Relaxed point defects in HoIrSi (Pnma)

Each is one defect in a periodic cell, named by the atoms that it adds and removes. Nearby atoms may have rearranged, and its site needn't be the most stable one. Unless it was free, the lattice is the bulk crystal's, which may come from another functional.

One Ho vacancy (Ho15Ir16Si16), relaxed in r2SCAN:
47
Lattice="-6.8124 0 7.3678 6.8124 -8.4185 0 13.6247 -16.8369 14.7357" pbc="T T T"
Si 5.429 -7.366 0.79
Ho 3.362 -5.247 1.314
Ho 6.788 -9.399 2.382
Si 2.031 -3.157 2.839
Ir 4.396 -7.366 3.157
Ir 2.31 -5.266 4.124
Si 4.754 -9.446 4.473
Ho -0.019 -3.183 5.055
Ho 3.493 -7.366 5.975
Si 1.367 -5.277 6.551
Ir 5.689 -9.455 6.85
Ir -1.064 -5.255 6.892
Ir 7.883 -11.594 7.837
Ir 1.061 -7.366 7.864
Si 12.257 -15.785 8.194
Si 5.455 -11.577 8.152
Ho 10.196 -13.698 8.737
Ho 3.383 -9.453 8.737
Ho 13.61 -17.904 9.641
Ho 6.788 -13.752 9.75
Si 8.843 -11.575 10.207
Si 2.037 -7.366 10.348
Ir 11.302 -15.785 10.562
Ir 4.475 -11.589 10.551
Ir 9.206 -13.642 11.522
Ir 2.394 -9.509 11.522
Si 4.754 -13.705 11.841
Si 11.601 -17.89 11.87
Ho 6.793 -11.549 12.422
Ho 10.15 -15.785 13.302
Ho 3.374 -11.59 13.335
Si 8.061 -13.786 13.747
Si 1.249 -9.365 13.747
Ir 5.689 -13.696 14.217
Ir 12.561 -17.895 14.26
Ir 14.695 -19.975 15.205
Ir 7.845 -15.785 15.159
Si 12.267 -19.993 15.52
Ho 10.174 -17.904 16.049
Ho 13.61 -22.084 17.009
Si 8.831 -15.785 17.544
Ir 11.288 -19.981 17.919
Ir 9.123 -17.885 18.859
Si 11.601 -22.098 19.238
Ho 6.841 -15.785 19.785
Ho 10.187 -19.979 20.703
Si 8.179 -17.873 21.287
